Relaxed crystal structures

SmVO4 (I41/a), relaxed in HSE06:
{"group": "I4_1/a", "origin": 2, "cell": {"a": 5.085, "c": 11.495}, "sites": [["Sm", "4a", 0, 0.25, 0.125], ["V", "4b", 0, 0.25, 0.625], ["O", "16f", 0.1361, 0.0002, 0.2965]]}
